Relaxed surfaces of KTa6Cl20N5H20 (Cm)

Miller indices refer to the conventional cell with roughly a = 18.8 Å, b = 11.4 Å, c = 11.0 Å, beta = 122.6°. A slab's termination, or an adsorbate's site, needn't be the most stable one. Unless it was free, the lattice is the bulk crystal's, which may come from another functional.

A (20-1) slab (40 Cl, 40 H, 2 K, 10 N and 12 Ta atoms), relaxed in r2SCAN with the first 46 atoms held:
104
Lattice="11.2086 0 0 -5.39 9.8276 0 0 0 32.0693" pbc="T T F"
Ta 5.528 1.686 13.066
Ta 4.12 4.197 13.092
Ta 6.999 4.17 13.066
Cl 11.06 0.088 13.505
H -3.909 8.95 14.172
H -0.021 1.951 14.307
H -3.046 7.474 14.257
H -2.199 8.904 14.257
H 4.098 8.908 14.307
H 0.858 3.418 14.449
H -0.799 3.468 14.381
H 3.234 7.431 14.449
H 2.394 8.86 14.381
Cl -2.335 5.231 14.598
Cl 2.305 5.271 14.612
N -3.067 8.452 14.561
Cl 0.11 9.359 14.598
Cl 7.279 2.327 14.71
Cl 3.819 2.356 14.723
N 0.002 2.919 14.712
Cl 5.589 5.346 14.723
N 3.26 8.422 14.712
H -3.078 8.459 15.589
H -0.046 2.903 15.738
H 3.251 8.472 15.738
K 0.102 6.576 16.331
H 5.354 0.884 16.708
H 7.618 4.708 16.708
Cl 1.52 1.106 17.631
Cl 5.58 7.963 17.631
N 5.375 0.74 17.718
Cl 9.275 1.145 17.651
N 7.755 4.759 17.718
Cl -2.332 8.017 17.721
Cl -0.233 3.913 17.786
Cl 2.276 8.15 17.786
H 6.176 0.132 17.926
H 8.673 4.349 17.926
H 4.524 0.243 17.985
H 7.781 5.744 17.985
H 5.448 1.675 18.244
H 6.97 4.245 18.244
Cl 5.559 3.345 19.182
Ta -0.191 1.79 19.288
Ta -4.173 9.107 19.271
Ta 4.157 9.134 19.288
Cl 0.379 6.412 7.721
K -5.269 9.756 8.15
H 0.065 4.797 8.69
H 1.644 7.464 8.69
H -0.933 3.402 9.004
H 2.387 9.01 9.004
Cl 5.513 1.37 9.092
Cl 8.816 1.416 9.133
Cl 7.269 4.335 9.092
Cl 3.813 4.379 9.116
Cl 2.224 1.601 9.202
Cl 5.484 7.108 9.202
H 0.717 3.289 9.251
N -0.098 3.92 9.293
H 3.279 7.618 9.251
N 2.334 8.029 9.293
H -0.237 4.204 10.259
H 2.019 8.013 10.259
Ta 4.09 2.544 10.723
Ta 6.971 2.509 10.706
Ta 5.555 5.019 10.723
Cl 7.254 0.35 11.894
Cl 3.8 0.385 11.881
Cl 9 3.3 11.894
Cl 2.095 3.387 11.932
Cl 7.309 6.311 11.881
Cl 3.856 6.362 11.932
Cl 3.253 0.078 20.422
Cl 1.566 3.072 20.427
Cl 7.315 6.938 20.422
Cl 3.878 6.977 20.427
Cl 7.558 0.166 20.469
Cl 9.307 3.121 20.469
Ta 1.261 0.936 21.634
Ta 5.604 8.272 21.634
Ta 9.58 0.964 21.659
H 2.492 5.161 21.96
H -2.493 5.131 22.119
H 0.121 9.546 22.119
N 2.585 5.106 22.971
N -2.609 5.126 23.13
N 0.07 9.65 23.13
Cl 3.08 1.948 23.151
Cl 7.809 2.013 23.203
H 2.625 4.106 23.223
H 3.481 5.551 23.223
Cl 5.592 6.19 23.151
Cl -3.852 8.917 23.235
H 4.611 0.37 23.341
Cl -0.158 2.11 23.257
H 7.711 5.606 23.341
Cl 3.893 8.951 23.257
H 6.284 0.371 23.416
H 8.515 4.139 23.416
H 1.764 5.592 23.4
H -1.778 5.604 23.547
H 0.05 8.691 23.547
Cl 0.014 6.628 23.883
